Relaxed structures: P63/mmc Sr(10-10) on F-43m BN(110)

3 cells of Sr(10-10) on 10 of BN(110), with [0001] along [001]; the film is strained by +1.7% and −0.5% in the plane and +0.0% along its normal. The learned potential PET-MAD placed the film on the substrate, for up to three pairs of terminations. DFT then relaxed up to 6 Å on each side of the interface, with the rest of the substrate held and the rest of the film rigid, and the same atoms of each slab alone.

The interface (110 B, 110 N and 24 Sr atoms), relaxed in r2SCAN+rVV10:
244
Lattice="0 7.2211 0 -12.7653 0 0 0 0 40.32" pbc="T T F"
N -11.489 2.765 6.751
N -8.936 2.765 6.751
N -6.383 2.765 6.751
N -3.83 2.765 6.751
N -1.277 2.765 6.751
N -11.489 6.375 6.751
N -8.936 6.375 6.751
N -6.383 6.375 6.751
N -3.83 6.375 6.751
N -1.277 6.375 6.751
B -10.213 3.421 6.97
B -7.66 3.421 6.97
B -5.107 3.421 6.97
B -2.554 3.421 6.97
B -0.001 3.421 6.97
B -10.213 7.031 6.97
B -7.66 7.031 6.97
B -5.107 7.031 6.97
B -2.554 7.031 6.97
B -0.001 7.031 6.97
N -10.213 0.923 7.991
N -7.66 0.923 7.991
N -5.106 0.923 7.991
N -2.553 0.923 7.991
N 0 0.923 7.991
B -11.489 1.801 7.973
B -8.936 1.801 7.973
B -6.383 1.801 7.973
B -3.83 1.801 7.973
B -1.277 1.801 7.973
N -10.213 4.534 7.991
N -7.66 4.534 7.991
N -5.106 4.534 7.991
N -2.553 4.534 7.991
N 0 4.534 7.991
B -11.489 5.412 7.973
B -8.936 5.412 7.973
B -6.383 5.412 7.973
B -3.83 5.412 7.973
B -1.277 5.412 7.973
N -11.489 2.706 9.298
N -8.936 2.706 9.298
N -6.383 2.706 9.298
N -3.83 2.706 9.298
N -1.277 2.706 9.298
B -10.212 3.607 9.315
B -7.659 3.607 9.315
B -5.106 3.607 9.315
B -2.553 3.607 9.315
B 0 3.607 9.315
N -11.489 6.317 9.298
N -8.936 6.317 9.298
N -6.383 6.317 9.298
N -3.83 6.317 9.298
N -1.277 6.317 9.298
B -10.212 7.217 9.315
B -7.659 7.217 9.315
B -5.106 7.217 9.315
B -2.553 7.217 9.315
B 0 7.217 9.315
N -10.212 0.903 10.567
N -7.659 0.903 10.567
N -5.106 0.903 10.567
N -2.553 0.903 10.567
N 0 0.903 10.567
B -11.489 1.805 10.567
B -8.936 1.805 10.567
B -6.383 1.805 10.567
B -3.83 1.805 10.567
B -1.276 1.805 10.567
N -10.212 4.513 10.567
N -7.659 4.513 10.567
N -5.106 4.513 10.567
N -2.553 4.513 10.567
N 0 4.513 10.567
B -11.489 5.416 10.567
B -8.936 5.416 10.567
B -6.383 5.416 10.567
B -3.83 5.416 10.567
B -1.276 5.416 10.567
B -10.212 0 11.843
B -7.659 0 11.843
B -5.106 0 11.843
B -2.553 0 11.843
B 0 0 11.843
N -11.489 2.708 11.843
N -8.936 2.708 11.843
N -6.383 2.708 11.843
N -3.83 2.708 11.843
N -1.276 2.708 11.843
B -10.212 3.611 11.843
B -7.659 3.611 11.843
B -5.106 3.611 11.843
B -2.553 3.611 11.843
B 0 3.611 11.843
N -11.489 6.319 11.843
N -8.936 6.319 11.843
N -6.383 6.319 11.843
N -3.83 6.319 11.843
N -1.276 6.319 11.843
N -10.212 0.903 13.12
N -7.659 0.903 13.12
N -5.106 0.903 13.12
N -2.553 0.903 13.12
N 0 0.903 13.12
B -11.489 1.805 13.12
B -8.936 1.805 13.12
B -6.383 1.805 13.12
B -3.83 1.805 13.12
B -1.276 1.805 13.12
N -10.212 4.513 13.12
N -7.659 4.513 13.12
N -5.106 4.513 13.12
N -2.553 4.513 13.12
N 0 4.513 13.12
B -11.489 5.416 13.12
B -8.936 5.416 13.12
B -6.383 5.416 13.12
B -3.83 5.416 13.12
B -1.276 5.416 13.12
B -10.212 0 14.396
B -7.659 0 14.396
B -5.106 0 14.396
B -2.553 0 14.396
B 0 0 14.396
N -11.489 2.708 14.396
N -8.936 2.708 14.396
N -6.383 2.708 14.396
N -3.83 2.708 14.396
N -1.276 2.708 14.396
B -10.212 3.611 14.396
B -7.659 3.611 14.396
B -5.106 3.611 14.396
B -2.553 3.611 14.396
B 0 3.611 14.396
N -11.489 6.319 14.396
N -8.936 6.319 14.396
N -6.383 6.319 14.396
N -3.83 6.319 14.396
N -1.276 6.319 14.396
N -10.212 0.903 15.673
N -7.659 0.903 15.673
N -5.106 0.903 15.673
N -2.553 0.903 15.673
N 0 0.903 15.673
B -11.489 1.805 15.673
B -8.936 1.805 15.673
B -6.383 1.805 15.673
B -3.83 1.805 15.673
B -1.276 1.805 15.673
N -10.212 4.513 15.673
N -7.659 4.513 15.673
N -5.106 4.513 15.673
N -2.553 4.513 15.673
N 0 4.513 15.673
B -11.489 5.416 15.673
B -8.936 5.416 15.673
B -6.383 5.416 15.673
B -3.83 5.416 15.673
B -1.276 5.416 15.673
B -10.208 0 16.945
N -11.488 2.699 16.945
N -8.934 2.698 16.941
N -3.829 2.698 16.945
B -12.764 3.6 16.926
B -10.21 3.597 16.925
B -7.661 3.6 16.927
B -5.1 3.601 16.931
B -2.557 3.6 16.929
N -11.48 6.316 16.948
N -6.387 6.315 16.941
N -1.274 6.318 16.942
B -12.763 7.207 16.929
B -7.658 7.212 16.941
N -6.382 2.701 16.953
N -1.274 2.701 16.95
N -8.939 6.317 16.955
N -3.832 6.326 16.963
B -5.111 7.218 16.958
B -2.553 7.219 16.96
N -10.212 0.914 18.245
B -8.933 1.785 18.249
N -12.76 4.528 18.213
N -10.214 4.523 18.235
N -7.664 4.526 18.215
N -5.101 4.526 18.232
N -2.553 4.528 18.238
B -11.486 5.412 18.25
B -6.379 5.404 18.236
B -1.278 5.41 18.241
N -7.653 0.898 18.262
N -5.111 0.9 18.265
N -2.548 0.903 18.257
N -0.001 0.895 18.259
B -11.488 1.787 18.252
B -6.375 1.781 18.27
B -3.827 1.77 18.257
B -1.287 1.782 18.264
B -8.938 5.417 18.259
B -3.827 5.439 18.287
B -10.215 3.416 19.252
B -5.109 3.448 19.266
B -2.549 3.436 19.259
B -12.764 3.481 19.269
B -7.659 3.474 19.268
B -12.762 6.976 19.278
B -7.653 7.003 19.339
B -10.211 7.107 19.386
N -11.498 2.77 19.494
N -8.932 2.767 19.482
N -6.389 2.789 19.529
N -3.829 2.772 19.482
N -1.267 2.783 19.512
N -11.48 6.34 19.515
N -8.949 6.347 19.53
N -6.39 6.275 19.474
N -1.255 6.3 19.491
B -5.121 7.072 19.467
B -2.531 7.122 19.504
N -3.822 6.346 19.56
Sr -3.95 1.509 21.634
Sr -12.649 1.73 21.579
Sr -8.069 1.697 21.608
Sr -1.934 5.503 21.847
Sr -10.336 5.571 21.835
Sr -6.129 5.479 21.879
Sr -10.394 2.526 24.805
Sr -6.125 2.56 24.922
Sr -1.899 2.562 24.904
Sr -12.53 6.181 25.83
Sr -8.274 6.181 25.83
Sr -4.019 6.181 25.83
Sr -12.53 2.571 28.298
Sr -8.274 2.571 28.298
Sr -4.019 2.571 28.298
Sr -10.4 6.184 29.539
Sr -6.145 6.184 29.539
Sr -1.89 6.184 29.539
Sr -10.401 2.568 31.989
Sr -6.146 2.568 31.989
Sr -1.891 2.568 31.989
Sr -12.527 6.179 33.169
Sr -8.272 6.179 33.169
Sr -4.017 6.179 33.169

The slab of F-43m BN(110) alone (110 B and 110 N atoms), relaxed in r2SCAN+rVV10:
220
Lattice="0 7.2211 0 -12.7653 0 0 0 0 25.92" pbc="T T F"
N -11.489 2.765 6.589
N -8.936 2.765 6.589
N -6.383 2.765 6.589
N -3.83 2.765 6.589
N -1.277 2.765 6.589
N -11.489 6.375 6.589
N -8.936 6.375 6.589
N -6.383 6.375 6.589
N -3.83 6.375 6.589
N -1.277 6.375 6.589
B -10.213 3.421 6.808
B -7.66 3.421 6.808
B -5.107 3.421 6.808
B -2.554 3.421 6.808
B -0.001 3.421 6.808
B -10.213 7.031 6.808
B -7.66 7.031 6.808
B -5.107 7.031 6.808
B -2.554 7.031 6.808
B -0.001 7.031 6.808
N -10.213 0.923 7.83
N -7.66 0.923 7.83
N -5.106 0.923 7.83
N -2.553 0.923 7.83
N 0 0.923 7.83
B -11.489 1.801 7.812
B -8.936 1.801 7.812
B -6.383 1.801 7.812
B -3.83 1.801 7.812
B -1.277 1.801 7.812
N -10.213 4.534 7.83
N -7.66 4.534 7.83
N -5.106 4.534 7.83
N -2.553 4.534 7.83
N 0 4.534 7.83
B -11.489 5.412 7.812
B -8.936 5.412 7.812
B -6.383 5.412 7.812
B -3.83 5.412 7.812
B -1.277 5.412 7.812
N -11.489 2.706 9.137
N -8.936 2.706 9.137
N -6.383 2.706 9.137
N -3.83 2.706 9.137
N -1.277 2.706 9.137
N -11.489 6.317 9.137
N -8.936 6.317 9.137
N -6.383 6.317 9.137
N -3.83 6.317 9.137
N -1.277 6.317 9.137
B -10.212 3.607 9.153
B -7.659 3.607 9.153
B -5.106 3.607 9.153
B -2.553 3.607 9.153
B 0 3.607 9.153
B -10.212 7.217 9.153
B -7.659 7.217 9.153
B -5.106 7.217 9.153
B -2.553 7.217 9.153
B 0 7.217 9.153
N -10.212 0.903 10.405
N -7.659 0.903 10.405
N -5.106 0.903 10.405
N -2.553 0.903 10.405
N 0 0.903 10.405
B -11.489 1.805 10.405
B -8.936 1.805 10.405
B -6.383 1.805 10.405
B -3.83 1.805 10.405
B -1.276 1.805 10.405
N -10.212 4.513 10.405
N -7.659 4.513 10.405
N -5.106 4.513 10.405
N -2.553 4.513 10.405
N 0 4.513 10.405
B -11.489 5.416 10.405
B -8.936 5.416 10.405
B -6.383 5.416 10.405
B -3.83 5.416 10.405
B -1.276 5.416 10.405
B -10.212 0 11.682
B -7.659 0 11.682
B -5.106 0 11.682
B -2.553 0 11.682
B 0 0 11.682
N -11.489 2.708 11.682
N -8.936 2.708 11.682
N -6.383 2.708 11.682
N -3.83 2.708 11.682
N -1.276 2.708 11.682
B -10.212 3.611 11.682
B -7.659 3.611 11.682
B -5.106 3.611 11.682
B -2.553 3.611 11.682
B 0 3.611 11.682
N -11.489 6.319 11.682
N -8.936 6.319 11.682
N -6.383 6.319 11.682
N -3.83 6.319 11.682
N -1.276 6.319 11.682
N -10.212 0.903 12.958
N -7.659 0.903 12.958
N -5.106 0.903 12.958
N -2.553 0.903 12.958
N 0 0.903 12.958
B -11.489 1.805 12.958
B -8.936 1.805 12.958
B -6.383 1.805 12.958
B -3.83 1.805 12.958
B -1.276 1.805 12.958
N -10.212 4.513 12.958
N -7.659 4.513 12.958
N -5.106 4.513 12.958
N -2.553 4.513 12.958
N 0 4.513 12.958
B -11.489 5.416 12.958
B -8.936 5.416 12.958
B -6.383 5.416 12.958
B -3.83 5.416 12.958
B -1.276 5.416 12.958
B -10.212 0 14.235
B -7.659 0 14.235
B -5.106 0 14.235
B -2.553 0 14.235
B 0 0 14.235
N -11.489 2.708 14.235
N -8.936 2.708 14.235
N -6.383 2.708 14.235
N -3.83 2.708 14.235
N -1.276 2.708 14.235
B -10.212 3.611 14.235
B -7.659 3.611 14.235
B -5.106 3.611 14.235
B -2.553 3.611 14.235
B 0 3.611 14.235
N -11.489 6.319 14.235
N -8.936 6.319 14.235
N -6.383 6.319 14.235
N -3.83 6.319 14.235
N -1.276 6.319 14.235
N -10.212 0.903 15.511
N -7.659 0.903 15.511
N -5.106 0.903 15.511
N -2.553 0.903 15.511
N 0 0.903 15.511
B -11.489 1.805 15.511
B -8.936 1.805 15.511
B -6.383 1.805 15.511
B -3.83 1.805 15.511
B -1.276 1.805 15.511
N -10.212 4.513 15.511
N -7.659 4.513 15.511
N -5.106 4.513 15.511
N -2.553 4.513 15.511
N 0 4.513 15.511
B -11.489 5.416 15.511
B -8.936 5.416 15.511
B -6.383 5.416 15.511
B -3.83 5.416 15.511
B -1.276 5.416 15.511
N -11.489 2.7 16.783
N -8.938 2.702 16.782
N -6.382 2.701 16.783
N -3.829 2.702 16.783
N -1.276 2.702 16.783
B -10.214 3.602 16.771
B -7.66 3.599 16.77
B -5.106 3.601 16.772
B -2.552 3.601 16.77
B 0.001 3.6 16.77
N -11.487 6.314 16.782
N -8.934 6.311 16.783
N -6.383 6.312 16.782
N -3.83 6.314 16.782
N -1.278 6.312 16.783
B -10.209 7.212 16.771
B -7.658 7.212 16.771
B -5.107 7.211 16.77
B -2.553 7.211 16.769
B -0.001 7.211 16.771
N -10.21 0.917 18.09
N -7.658 0.917 18.091
N -5.106 0.917 18.089
N -2.553 0.916 18.088
N 0.001 0.918 18.089
B -11.487 1.793 18.118
B -8.934 1.795 18.117
B -6.382 1.793 18.117
B -3.829 1.793 18.118
B -1.277 1.793 18.116
N -10.21 4.529 18.091
N -7.657 4.528 18.089
N -5.106 4.53 18.091
N -2.554 4.528 18.09
N 0 4.528 18.089
B -11.488 5.403 18.116
B -8.934 5.404 18.118
B -6.382 5.405 18.118
B -3.829 5.405 18.116
B -1.277 5.403 18.116
B -10.21 3.425 19.122
B -7.657 3.423 19.119
B -5.105 3.423 19.12
B -2.553 3.425 19.122
B 0 3.423 19.119
B -10.209 7.034 19.121
B -7.657 7.035 19.122
B -5.103 7.035 19.121
B -2.551 7.036 19.122
B 0.001 7.036 19.121
N -11.487 2.763 19.333
N -8.934 2.762 19.334
N -6.381 2.76 19.334
N -3.829 2.761 19.335
N -1.278 2.761 19.332
N -11.487 6.373 19.331
N -8.933 6.371 19.334
N -6.38 6.372 19.335
N -3.826 6.371 19.333
N -1.275 6.371 19.332

The strained slab of P63/mmc Sr(10-10) alone (24 Sr atoms), relaxed in r2SCAN+rVV10:
24
Lattice="0 7.2211 0 -12.7653 0 0 0 0 25.6" pbc="T T F"
Sr -12.612 2.152 6.711
Sr -8.358 2.152 6.711
Sr -4.102 2.154 6.71
Sr -10.482 5.762 7.871
Sr -6.226 5.763 7.871
Sr -1.972 5.762 7.872
Sr -10.489 2.149 10.318
Sr -1.979 2.15 10.319
Sr -6.235 2.15 10.318
Sr -12.612 5.76 11.551
Sr -8.357 5.76 11.551
Sr -4.102 5.76 11.551
Sr -12.612 2.149 14.02
Sr -8.357 2.149 14.02
Sr -4.102 2.149 14.02
Sr -10.482 5.763 15.261
Sr -6.227 5.763 15.261
Sr -1.972 5.763 15.261
Sr -10.483 2.146 17.71
Sr -6.228 2.146 17.71
Sr -1.973 2.146 17.71
Sr -12.61 5.758 18.89
Sr -8.355 5.758 18.89
Sr -4.1 5.758 18.89
